Relaxed point defects in LiCuGa2Te4 (I-4)

Each is one defect in a periodic cell, named by the atoms that it adds and removes. Nearby atoms may have rearranged, and its site needn't be the most stable one. Unless it was free, the lattice is the bulk crystal's, which may come from another functional.

Li in place of one Te atom (Cu6Ga12Li7Te23, charge +3), loosely relaxed in r2SCAN+rVV10:
48
Lattice="3.0568 -9.1703 -5.9854 3.0568 9.1703 -5.9854 9.1703 -3.0568 5.9854" pbc="T T T"
Cu 6.098 -3.163 -9.029
Cu 5.634 3.564 -8.617
Ga 9.684 -0.802 -8.465
Te 4.948 1.32 -7.799
Te 4.411 -4.52 -7.64
Te 7.627 -1.88 -7.373
Ga 6.355 -5.69 -6.565
Li 3.262 2.899 -6.29
Ga 6.276 -0.061 -5.973
Ga 5.94 6.117 -5.993
Ga 12.265 -0.023 -5.901
Li 9.141 -3.445 -5.631
Te 13.812 -4.687 -4.523
Te 10.715 -1.532 -4.451
Te 4.554 -1.403 -4.544
Te 7.782 1.491 -4.533
Te 4.526 4.536 -4.527
Te 7.263 -4.988 -4.281
Ga 12.233 -3.169 -3.091
Ga 6.023 -2.947 -3.06
Cu 2.967 0.047 -3.133
Ga 6.211 3.069 -3.13
Cu 9.225 -6.226 -3.047
Cu 9.222 -0.008 -3.021
Cu 9.006 6.259 -2.953
Li 4.904 -7.081 -2.509
Te 4.507 1.562 -1.74
Te 10.642 -10.653 -1.565
Te 7.682 -7.762 -1.59
Te 10.556 -4.587 -1.611
Te 7.647 -1.478 -1.634
Te 1.566 -1.431 -1.573
Te 10.716 1.501 -1.592
Te 4.529 -4.487 -1.497
Te 7.661 4.579 -1.532
Li 6.08 0.118 -0.154
Ga 9.092 -3.019 -0.075
Ga 9.231 3.021 -0.096
Li 12.21 -12.155 -0.005
Li 6.235 -6.036 0.001
Li 12.16 -5.995 -0.048
Te 4.577 -1.55 1.328
Te 10.712 -1.535 1.344
Te 7.628 1.576 1.393
Te 10.618 -7.507 1.485
Te 7.555 -4.378 1.566
Ga 9.119 -0.052 2.798
Ga 9.067 -5.975 2.987

Li in place of one Te atom (Cu6Ga12Li7Te23, charge -1), relaxed in r2SCAN+rVV10:
48
Lattice="3.0568 -9.1703 -5.9854 3.0568 9.1703 -5.9854 9.1703 -3.0568 5.9854" pbc="T T T"
Ga 8.731 0.049 -9.232
Cu 6.136 -2.979 -9.069
Cu 5.728 3.364 -8.631
Te 4.62 -4.536 -7.701
Te 4.667 1.393 -7.52
Te 7.647 -1.712 -7.429
Ga 5.463 -6.613 -6.175
Ga 6.183 -0.152 -5.979
Li 3.09 3.003 -6.028
Ga 6.146 6.135 -5.925
Li 9.102 -3.325 -5.834
Li 3.608 -8.691 -5.586
Te 13.856 -4.517 -4.577
Te 7.315 -4.915 -4.542
Te 4.534 -1.52 -4.466
Te 10.692 -1.528 -4.48
Te 7.667 1.457 -4.506
Te 4.59 4.613 -4.484
Li 5.274 -6.558 -3.532
Cu 9.072 -6.139 -3.071
Ga 6.13 -3.104 -3.082
Ga 12.223 -3.119 -3.058
Cu 3.058 0.002 -3.002
Cu 9.187 -0.013 -3.031
Ga 6.125 3.022 -3.017
Te 7.692 -7.813 -1.652
Te 10.598 -4.635 -1.627
Te 7.684 -1.553 -1.596
Te 10.694 1.513 -1.579
Te 4.525 1.55 -1.577
Te 7.718 4.588 -1.568
Te 10.795 -10.729 -1.487
Te 4.588 -4.607 -1.491
Te 1.603 -1.464 -1.447
Ga 9.168 -9.225 -0.056
Li 12.247 -6.132 -0.128
Ga 9.189 -3.066 -0.053
Li 6.041 -0.054 -0.073
Li 6.27 -6.221 -0.044
Ga 9.233 3.077 -0.047
Te 7.602 1.61 1.409
Te 10.699 -7.652 1.481
Te 7.655 -4.522 1.529
Te 10.682 -1.577 1.504
Te 4.571 -1.564 1.598
Ga 9.112 0.072 2.919
Ga 9.209 -6.047 3.019
Cu 6.173 -3.014 3.021

Li in place of one Te atom (Cu6Ga12Li7Te23, charge -3), relaxed in r2SCAN+rVV10:
48
Lattice="3.0568 -9.1703 -5.9854 3.0568 9.1703 -5.9854 9.1703 -3.0568 5.9854" pbc="T T T"
Cu 6.123 -2.946 -9.1
Cu 5.738 3.282 -8.315
Te 4.658 -4.561 -7.763
Te 7.586 -1.626 -7.429
Te 4.494 1.378 -7.291
Ga 5.534 -6.744 -6.284
Ga 12.429 -0.315 -6.043
Ga 6.078 -0.194 -5.883
Li 9.009 -3.321 -5.836
Li 3.337 -8.362 -5.592
Te 13.829 -4.453 -4.573
Te 7.673 1.434 -4.545
Te 4.613 4.698 -4.526
Te 7.276 -4.956 -4.44
Te 4.436 -1.609 -4.394
Te 10.706 -1.574 -4.446
Li 4.942 -6.39 -3.75
Ga 6.169 3.087 -3.108
Ga 5.725 -8.828 -3.047
Cu 9.093 -6.16 -3.003
Ga 12.198 -3.164 -2.961
Ga 6.074 -3.14 -2.999
Cu 2.999 0.032 -2.961
Cu 9.238 0.033 -3.01
Te 4.641 1.56 -1.684
Te 10.745 1.659 -1.694
Te 7.692 -1.539 -1.635
Te 7.682 4.646 -1.597
Te 10.608 -4.695 -1.506
Te 7.878 -7.833 -1.432
Te 4.533 -4.511 -1.318
Te 1.485 -1.215 -1.289
Li 6.28 -6.211 -0.063
Li 6.073 -0.029 -0.075
Ga 9.26 3.096 -0.128
Li 12.179 -6.392 -0.009
Ga 9.09 -3.088 -0.035
Li 12.115 0.124 -0.023
Ga 3.015 -2.775 0.065
Te 11.529 -8.71 1.225
Te 10.666 -1.563 1.448
Te 7.61 1.663 1.393
Te 7.606 -4.525 1.492
Te 4.475 -1.364 1.652
Ga 9.701 -6.118 2.677
Cu 6.015 -3.023 2.813
Ga 9.111 0.063 2.863
Te 7.702 -1.728 4.216

Li in place of one Te atom (Cu6Ga12Li7Te23, charge +2, atomic moments summing to 0.7 μB), relaxed in r2SCAN+rVV10:
48
Lattice="3.0568 -9.1703 -5.9854 3.0568 9.1703 -5.9854 9.1703 -3.0568 5.9854" pbc="T T T"
Cu 6.068 -3.103 -9.118
Cu 5.688 3.358 -8.612
Ga 10.235 -1.208 -8.084
Te 7.474 -1.392 -7.792
Li 7.778 1.424 -7.791
Te 4.512 -4.527 -7.654
Te 4.565 1.402 -7.563
Ga 6.432 -5.696 -6.501
Li 8.977 -3.01 -6.112
Ga 6.041 -0.152 -5.963
Li 3.121 -9.086 -5.93
Te 13.736 -4.63 -4.56
Te 10.687 -1.487 -4.585
Te 7.645 1.44 -4.616
Te 4.557 4.611 -4.566
Te 7.612 -4.704 -4.466
Te 4.483 -1.526 -4.433
Ga 6.147 3.062 -3.178
Cu 9.195 -6.194 -3.052
Ga 12.139 -3.121 -3.117
Cu 2.948 0.018 -3.052
Cu 9.174 -0.014 -3.132
Ga 6.079 -3.068 -3.049
Te 7.692 -1.517 -1.673
Te 4.534 1.535 -1.711
Te 10.609 1.545 -1.671
Te 7.694 -7.715 -1.639
Te 10.574 -4.607 -1.608
Te 7.612 4.593 -1.614
Te 10.696 -10.621 -1.512
Te 4.614 -4.687 -1.549
Te 1.591 -1.502 -1.505
Li 12.202 0.037 -0.165
Li 6.18 0.071 -0.184
Li 12.181 -6.07 -0.08
Ga 9.123 -3.031 -0.08
Ga 9.16 3.061 -0.123
Ga 9.214 -9.051 0.044
Ga 3.081 -3.111 -0.05
Li 6.324 -6.092 0.071
Te 4.559 -1.448 1.256
Te 10.716 -1.563 1.397
Te 7.636 1.586 1.419
Te 10.694 -7.546 1.557
Te 7.582 -4.346 1.597
Ga 9.144 -0.044 2.82
Ga 9.107 -5.973 2.988
Cu 5.947 -2.807 3.021

Cu in place of one Te atom (Cu7Ga12Li6Te23, charge +1), loosely relaxed in r2SCAN+rVV10:
48
Lattice="3.0568 -9.1703 -5.9854 3.0568 9.1703 -5.9854 9.1703 -3.0568 5.9854" pbc="T T T"
Cu 6.085 -3.1 -8.918
Cu 5.65 3.385 -8.726
Te 7.556 -1.462 -7.589
Te 4.639 -4.689 -7.48
Te 4.564 1.498 -7.525
Li 9.074 -3.069 -5.999
Ga 6.096 0.02 -5.979
Ga 12.167 -0.01 -6.012
Ga 6.096 6.034 -5.995
Ga 5.928 -6.359 -5.876
Li 3.367 -8.833 -5.575
Te 7.521 -4.734 -4.51
Te 4.555 -1.485 -4.477
Te 10.665 -1.495 -4.469
Te 7.67 1.478 -4.464
Te 13.814 -4.616 -4.43
Te 4.569 4.602 -4.41
Ga 5.987 -9.072 -3.127
Ga 6.097 -3.071 -3.052
Cu 9.121 -6.114 -3.046
Ga 12.182 -3.098 -3.025
Cu 3.043 -0.039 -2.954
Cu 9.177 -0.002 -2.995
Ga 6.214 3.101 -3.009
Te 7.643 -7.662 -1.628
Te 4.514 -4.631 -1.593
Te 10.611 -4.624 -1.579
Te 7.692 -1.557 -1.586
Te 4.573 1.507 -1.583
Te 10.651 1.536 -1.534
Te 7.704 4.645 -1.5
Te 10.737 -10.704 -1.424
Te 1.562 -1.457 -1.399
Li 12.258 -6.101 -0.089
Li 6.124 -6.127 -0.047
Ga 9.177 -3.06 -0.029
Li 6.158 -0.028 -0.047
Li 12.196 -0.013 0.019
Ga 9.209 3.085 0.009
Cu 3.22 0.479 0.514
Te 10.613 -7.568 1.45
Te 7.59 -4.492 1.511
Te 4.587 -1.616 1.516
Te 7.647 1.594 1.513
Te 10.687 -1.61 1.55
Ga 9.11 -6.018 3.029
Ga 9.153 -0.009 2.98
Cu 6.222 -3.031 3.091

Cu in place of one Te atom (Cu7Ga12Li6Te23, charge -3), loosely relaxed in r2SCAN+rVV10:
48
Lattice="3.0568 -9.1703 -5.9854 3.0568 9.1703 -5.9854 9.1703 -3.0568 5.9854" pbc="T T T"
Cu 6.164 -2.964 -9.142
Ga 8.931 0.039 -9.136
Cu 5.877 3.157 -8.757
Te 4.6 -4.446 -7.739
Te 4.623 1.373 -7.526
Te 7.595 -1.646 -7.449
Ga 5.511 -6.171 -5.894
Li 9.143 -3.23 -5.936
Ga 6.11 -0.137 -5.933
Cu 5.342 -8.375 -5.258
Li 2.916 -7.777 -5.101
Te 13.837 -4.516 -4.63
Te 7.442 -4.744 -4.502
Te 10.698 -1.549 -4.496
Te 7.644 1.449 -4.496
Te 4.652 4.654 -4.529
Te 4.476 -1.51 -4.381
Ga 12.196 -3.194 -3.07
Cu 9.07 -6.161 -3.049
Ga 6.093 -3.109 -3.005
Cu 9.16 -0.045 -3.019
Ga 6.133 3.06 -2.988
Cu 3.058 0.055 -2.898
Te 7.692 -7.799 -1.6
Te 10.569 -4.627 -1.586
Te 7.636 -1.534 -1.552
Te 10.688 1.492 -1.633
Te 7.778 4.572 -1.567
Te 4.475 -4.569 -1.506
Te 4.485 1.71 -1.513
Te 1.695 -0.959 -0.952
Ga 9.203 -9.38 -0.204
Li 6.186 -6.166 -0.07
Li 12.211 -6.14 -0.095
Li 5.953 -0.012 -0.06
Li 12.219 -0.005 -0.056
Ga 9.254 2.977 -0.081
Ga 9.102 -3.089 0.002
Ga 3.15 -2.859 0.091
Te 10.886 -8.039 1.239
Te 7.602 1.583 1.446
Te 7.846 -4.771 1.492
Te 10.696 -1.594 1.5
Te 4.766 -1.667 1.724
Cu 6.34 -3.297 2.902
Ga 9.136 0.024 2.932
Ga 9.811 -6.102 3.199
Te 7.767 -1.725 4.365

Cu in place of one Ga atom (Cu7Ga11Li6Te24, charge -2), relaxed in r2SCAN+rVV10:
48
Lattice="3.0568 -9.1703 -5.9854 3.0568 9.1703 -5.9854 9.1703 -3.0568 5.9854" pbc="T T T"
Li 6.109 0 -11.963
Cu 6.146 -3.096 -9.017
Ga 9.172 -0.034 -8.976
Cu 6.098 3.057 -8.935
Te 4.648 -4.582 -7.506
Te 7.606 -1.572 -7.524
Te 4.643 1.514 -7.466
Ga 6.137 -6.216 -6.03
Li 9.226 -3.097 -6.012
Li 9.136 3.002 -5.962
Li 3.079 3.116 -5.969
Ga 6.227 0.02 -5.938
Ga 6.019 6.083 -5.935
Te 7.622 -4.643 -4.478
Te 4.593 -1.473 -4.466
Te 4.566 -7.598 -4.412
Te 13.773 -4.646 -4.435
Te 10.716 -1.489 -4.444
Te 7.622 1.51 -4.394
Te 4.623 4.58 -4.408
Cu 9.173 -6.113 -3.023
Ga 6.098 -3.072 -2.998
Ga 12.272 -3.05 -2.99
Cu 3.068 0.012 -2.977
Cu 9.162 0.005 -3.031
Cu 6.122 3.046 -2.99
Ga 12.202 3.053 -2.96
Cu 9.145 6.106 -2.956
Te 4.564 1.558 -1.599
Te 7.653 4.553 -1.591
Te 10.665 -10.691 -1.548
Te 7.699 -7.64 -1.544
Te 4.526 -4.573 -1.502
Te 10.646 -4.579 -1.549
Te 1.566 -1.511 -1.549
Te 7.686 -1.522 -1.546
Te 10.626 1.518 -1.524
Ga 9.137 3.146 -0.053
Ga 9.177 -9.174 -0.004
Li 12.225 -6.11 -0.008
Ga 9.153 -3.054 0.002
Li 6.054 0.032 -0.042
Te 10.698 -7.687 1.548
Te 7.623 -4.54 1.539
Te 4.586 -1.584 1.517
Te 10.703 -1.57 1.524
Te 7.651 1.584 1.497
Ga 9.183 0.033 2.983

Cu in place of one Ga atom (Cu7Ga11Li6Te24, charge -1, atomic moments summing to 0.8 μB), relaxed in r2SCAN+rVV10:
48
Lattice="3.0568 -9.1703 -5.9854 3.0568 9.1703 -5.9854 9.1703 -3.0568 5.9854" pbc="T T T"
Li 6.113 0.005 -11.964
Cu 6.152 -3.11 -9.008
Ga 9.176 -0.025 -8.974
Cu 6.099 3.059 -8.942
Te 4.656 -4.591 -7.508
Te 7.61 -1.566 -7.521
Te 4.643 1.523 -7.477
Ga 6.134 -6.201 -5.997
Li 9.226 -3.101 -6.01
Li 9.151 3.018 -5.98
Li 3.062 3.093 -5.975
Ga 6.196 0.011 -5.947
Ga 6.048 6.085 -5.947
Te 7.632 -4.641 -4.473
Te 4.588 -1.475 -4.464
Te 4.565 -7.598 -4.411
Te 13.785 -4.646 -4.431
Te 10.706 -1.485 -4.448
Te 7.61 1.533 -4.42
Te 4.632 4.561 -4.423
Cu 9.171 -6.119 -3.023
Ga 6.103 -3.068 -2.999
Ga 12.258 -3.055 -2.969
Cu 3.058 0.002 -2.976
Cu 9.154 0.019 -3.03
Cu 6.124 3.044 -2.956
Ga 12.208 3.056 -2.971
Cu 9.155 6.113 -2.97
Te 4.531 1.568 -1.606
Te 7.682 4.557 -1.594
Te 10.66 -10.693 -1.545
Te 7.703 -7.64 -1.544
Te 4.53 -4.576 -1.516
Te 10.641 -4.59 -1.548
Te 1.565 -1.519 -1.54
Te 7.685 -1.516 -1.55
Te 10.619 1.529 -1.532
Ga 9.178 -9.169 -0.002
Li 12.226 -6.113 -0.008
Ga 9.158 -3.055 0
Li 6.052 0.035 -0.047
Ga 9.141 3.132 -0.024
Te 10.7 -7.687 1.547
Te 7.626 -4.533 1.533
Te 4.588 -1.58 1.516
Te 10.7 -1.578 1.531
Te 7.646 1.577 1.502
Ga 9.18 0.024 2.991

Ga in place of one Te atom (Cu6Ga13Li6Te23, charge -1), loosely relaxed in r2SCAN+rVV10:
48
Lattice="3.0568 -9.1703 -5.9854 3.0568 9.1703 -5.9854 9.1703 -3.0568 5.9854" pbc="T T T"
Cu 6.163 -2.985 -8.986
Cu 6.069 3.144 -8.88
Te 4.633 -4.577 -7.651
Te 7.697 -1.576 -7.476
Te 4.66 1.491 -7.498
Ga 5.617 -6.657 -6.297
Ga 6.166 -0.076 -6.007
Li 3.098 3.086 -6.009
Ga 12.276 -0.036 -5.923
Li 3.342 -8.837 -5.812
Li 8.946 -3.369 -5.781
Te 13.849 -4.545 -4.499
Te 10.693 -1.564 -4.47
Te 4.565 -1.549 -4.526
Te 7.697 1.471 -4.509
Te 4.616 4.688 -4.467
Te 7.172 -5.102 -4.394
Ga 4.794 -7.059 -3.982
Ga 6.055 -9.008 -3.074
Cu 3.07 -0.017 -3.09
Ga 6.173 3.075 -3.064
Cu 9.129 -6.141 -3.026
Ga 6.036 -3.156 -3.016
Ga 12.254 -3.076 -2.991
Cu 9.206 -0.017 -3.038
Te 4.6 1.504 -1.689
Te 10.634 -4.627 -1.593
Te 7.69 -1.59 -1.642
Te 10.651 1.544 -1.552
Te 10.755 -10.684 -1.499
Te 7.786 -7.701 -1.463
Te 1.594 -1.421 -1.493
Te 7.677 4.637 -1.525
Te 4.472 -4.535 -1.402
Li 12.205 -6.205 -0.075
Ga 9.17 -3.069 -0.054
Li 6.114 -0.026 -0.114
Li 6.182 -6.116 -0.047
Ga 9.211 3.119 -0.025
Ga 3.1 -2.912 0.089
Te 7.608 1.622 1.427
Te 7.629 -4.496 1.536
Te 10.681 -1.559 1.47
Te 10.692 -7.654 1.617
Te 4.66 -1.482 1.604
Ga 9.132 0.066 2.905
Ga 9.165 -6.036 3.026
Cu 6.149 -3.009 3.049

Ga in place of one Te atom (Cu6Ga13Li6Te23, charge -3), relaxed in r2SCAN+rVV10:
48
Lattice="3.0568 -9.1703 -5.9854 3.0568 9.1703 -5.9854 9.1703 -3.0568 5.9854" pbc="T T T"
Cu 6.159 -3.064 -8.981
Cu 6.037 3.038 -9.013
Te 7.646 -1.544 -7.55
Te 4.683 -4.57 -7.525
Te 4.625 1.507 -7.466
Li 3.1 -3.087 -5.982
Li 9.193 -3.039 -5.992
Ga 6.162 -0.083 -6.012
Li 3.063 3.089 -5.977
Li 15.242 -3.093 -5.944
Ga 5.841 -6.34 -5.747
Ga 4.184 -7.557 -4.452
Te 7.664 -4.638 -4.517
Te 10.756 -1.474 -4.464
Te 7.691 1.47 -4.504
Te 4.649 4.652 -4.489
Te 13.75 -4.655 -4.446
Te 4.603 -1.488 -4.413
Ga 5.823 -8.955 -3.349
Cu 9.115 -6.099 -2.967
Ga 6.158 -3.145 -3.02
Ga 12.239 -3.06 -2.977
Cu 9.208 0.006 -3.008
Ga 6.137 3.027 -3.005
Cu 3.115 0.042 -2.947
Te 7.667 -7.749 -1.624
Te 4.528 -4.682 -1.598
Te 7.701 -1.532 -1.555
Te 7.729 4.595 -1.553
Te 10.734 -10.737 -1.534
Te 10.66 -4.604 -1.518
Te 4.553 1.613 -1.505
Te 10.66 1.563 -1.527
Te 1.621 -1.411 -1.424
Ga 9.228 -9.113 -0.063
Li 6.2 -6.16 -0.097
Ga 3.212 -3.019 -0.005
Ga 9.184 -3.041 0
Li 6.066 -0.031 -0.038
Ga 9.134 3.032 0.035
Te 7.625 -4.524 1.496
Te 10.716 -1.561 1.544
Te 7.587 1.548 1.545
Te 10.683 -7.632 1.582
Te 4.604 -1.534 1.612
Ga 9.232 -6.005 3.036
Cu 6.163 -3.027 2.994
Ga 9.201 0.05 3.032

Ga in place of one Te atom (Cu6Ga13Li6Te23, charge -2, atomic moments summing to 0.5 μB), loosely relaxed in r2SCAN+rVV10:
48
Lattice="3.0568 -9.1703 -5.9854 3.0568 9.1703 -5.9854 9.1703 -3.0568 5.9854" pbc="T T T"
Cu 6.15 -3.035 -9.002
Cu 5.959 3.028 -8.965
Te 4.686 -4.566 -7.557
Te 7.651 -1.562 -7.532
Te 4.589 1.495 -7.433
Li 3.101 -3.091 -6.007
Li 9.174 -3.079 -5.968
Ga 6.165 -0.079 -6.011
Li 3.117 -9.101 -5.925
Ga 5.876 -6.349 -5.868
Te 7.629 -4.685 -4.515
Te 13.783 -4.604 -4.472
Te 10.732 -1.485 -4.454
Te 7.685 1.473 -4.503
Te 4.634 4.646 -4.477
Te 4.605 -1.503 -4.44
Ga 4.351 -7.422 -4.292
Ga 5.886 -9.016 -3.261
Cu 9.131 -6.11 -2.981
Ga 6.151 -3.14 -3.037
Ga 12.238 -3.067 -2.978
Cu 3.111 0.011 -2.976
Cu 9.186 -0.001 -3.007
Ga 6.137 3.028 -3.012
Te 7.683 -7.727 -1.598
Te 4.518 -4.666 -1.599
Te 7.694 -1.544 -1.559
Te 7.715 4.596 -1.555
Te 10.703 -10.695 -1.511
Te 10.657 -4.613 -1.529
Te 1.616 -1.48 -1.48
Te 4.566 1.566 -1.534
Te 10.656 1.553 -1.54
Li 6.183 -6.14 -0.082
Ga 9.188 -9.126 -0.019
Ga 3.17 -3.059 -0.007
Ga 9.191 -3.043 -0.009
Li 6.098 -0.022 -0.03
Li 12.21 0.033 0.028
Ga 9.166 3.067 0.014
Te 7.622 -4.507 1.51
Te 7.622 1.578 1.526
Te 10.679 -7.634 1.57
Te 4.599 -1.552 1.56
Te 10.705 -1.569 1.553
Ga 9.18 -6.033 3.007
Cu 6.137 -3.013 3.007
Ga 9.188 0.054 3.019

Ga in place of one Cu atom (Cu5Ga13Li6Te24, charge +2), relaxed in r2SCAN+rVV10:
48
Lattice="3.0568 -9.1703 -5.9854 3.0568 9.1703 -5.9854 9.1703 -3.0568 5.9854" pbc="T T T"
Cu 6.095 -3.054 -8.982
Ga 9.224 -0.058 -8.896
Te 4.605 -4.558 -7.536
Te 7.582 -1.555 -7.515
Te 4.594 1.493 -7.487
Ga 6.139 -6.027 -6.042
Li 9.175 -3.072 -5.999
Li 3.083 -3.03 -6.001
Ga 12.208 -0.11 -6.038
Li 9.186 3.005 -5.973
Ga 6.193 -0.016 -5.937
Ga 6.024 6.135 -5.926
Te 4.631 -7.627 -4.482
Te 13.766 -4.643 -4.474
Te 4.577 -1.455 -4.46
Te 7.672 -4.646 -4.444
Te 10.659 -1.479 -4.446
Te 7.653 1.5 -4.418
Te 4.553 4.615 -4.423
Ga 12.184 -3.11 -3.078
Ga 6.172 -3.005 -3.071
Ga 3.062 -6.116 -2.988
Cu 9.202 -6.127 -2.989
Cu 3.06 0.021 -2.999
Cu 9.152 -0.002 -2.971
Ga 6.109 3.066 -2.962
Cu 9.168 6.088 -3.014
Ga 12.173 3.094 -2.918
Te 10.669 -10.732 -1.584
Te 7.726 -7.637 -1.522
Te 10.656 -4.585 -1.531
Te 4.577 -4.541 -1.497
Te 1.589 -1.504 -1.542
Te 7.673 -1.519 -1.516
Te 4.517 1.53 -1.525
Te 10.637 1.512 -1.522
Te 7.697 4.595 -1.536
Ga 9.173 -3.052 -0.005
Li 6.093 0.014 -0.004
Li 12.205 0.032 0.013
Ga 9.152 3.053 -0.004
Li 12.194 6.102 -0.026
Te 10.661 -7.668 1.495
Te 7.644 -4.555 1.512
Te 4.588 -1.585 1.525
Te 10.71 -1.583 1.52
Te 7.635 1.566 1.521
Ga 9.179 0.002 2.959

Ga in place of one Li atom (Cu12Ga25Li11Te48, charge +2), relaxed in r2SCAN+rVV10:
96
Lattice="-9.1703 -9.1703 -5.9854 9.1703 -9.1703 -5.9854 6.1136 -6.1136 11.9708" pbc="T T T"
Te 1.518 -16.782 -10.448
Cu -0.018 -15.288 -8.987
Te -1.459 -16.785 -7.49
Te 1.491 -13.776 -7.543
Ga 6.096 -12.257 -6.077
Li -3.08 -15.253 -5.989
Li 3.078 -15.257 -5.971
Ga 0 -12.247 -5.992
Li 3.045 -9.188 -5.99
Ga 0.013 -18.337 -5.946
Te -1.524 -13.72 -4.455
Te 1.533 -10.763 -4.464
Te 7.658 -10.738 -4.46
Te -1.519 -7.599 -4.456
Te 4.582 -19.839 -4.44
Te 1.561 -16.856 -4.446
Te 4.629 -13.667 -4.434
Te -4.545 -10.745 -4.446
Te 4.549 -7.599 -4.442
Cu 3.077 -18.338 -2.989
Ga 0.014 -15.285 -2.993
Ga 6.133 -15.292 -2.985
Cu -3.033 -12.244 -2.99
Cu 3.063 -12.218 -3
Cu 9.197 -12.228 -3
Ga 0.007 -9.185 -3.005
Cu -3.063 -6.152 -3.005
Cu 3.033 -6.109 -2.984
Ga -6.087 -9.257 -2.942
Ga 6.094 -9.09 -2.935
Te 1.626 -19.902 -1.552
Te -1.567 -4.626 -1.558
Te 4.539 -16.806 -1.53
Te -4.529 -13.754 -1.544
Te 1.589 -13.745 -1.549
Te 7.701 -13.736 -1.542
Te -1.571 -10.709 -1.542
Te 4.561 -10.709 -1.547
Te 10.639 -10.728 -1.507
Te 1.579 -7.657 -1.543
Te -4.557 -7.647 -1.535
Te 4.496 -4.554 -1.548
Li 0.029 -18.362 -0.018
Li 6.11 -18.327 -0.004
Ga 3.051 -15.269 0.003
Ga 9.196 -15.276 -0.007
Li 0.021 -12.223 -0.02
Li 6.123 -12.231 0.004
Ga -3.049 -9.189 -0.005
Ga 3.072 -9.165 -0.001
Li 0.01 -6.139 -0.007
Ga 3.077 -3.084 0.09
Te 4.598 -19.899 1.549
Te 1.514 -16.769 1.536
Te 7.637 -16.742 1.516
Te -1.496 -13.833 1.501
Te 4.599 -13.809 1.533
Te 1.536 -10.653 1.519
Te 7.642 -10.656 1.542
Te -1.529 -7.697 1.526
Te 4.607 -7.691 1.526
Te 1.516 -4.567 1.547
Te 10.72 -13.804 1.552
Ga -2.97 -12.214 2.927
Ga 3.056 -18.31 3.009
Ga 9.145 -18.345 2.952
Cu 0.004 -15.274 2.997
Cu 6.124 -15.277 2.995
Cu 12.235 -15.316 2.991
Ga 3.081 -12.212 2.967
Ga 9.166 -12.24 2.998
Cu 0.018 -9.163 2.968
Cu 6.12 -9.174 2.989
Ga 3.08 -6.14 3.003
Te 10.728 -16.812 4.425
Te 1.51 -13.775 4.429
Te 13.72 -13.773 4.45
Te -1.483 -10.671 4.43
Te 4.634 -10.687 4.447
Te 1.484 -7.654 4.448
Te 7.617 -7.665 4.441
Te -1.488 -16.805 4.455
Te 4.651 -16.806 4.45
Te 7.6 -13.758 4.463
Ga 0.025 -12.218 5.884
Ga 6.128 -6.129 5.943
Li 3.08 -15.282 5.979
Ga 6.108 -12.22 5.978
Li 3.026 -9.209 5.983
Li 3.073 -3.081 5.997
Ga 12.208 -12.207 6.067
Te 1.496 -10.807 7.525
Te 7.652 -10.73 7.519
Te 4.562 -7.587 7.48
Ga 6.04 -9.193 8.913
Ga 6.116 -6.118 11.966
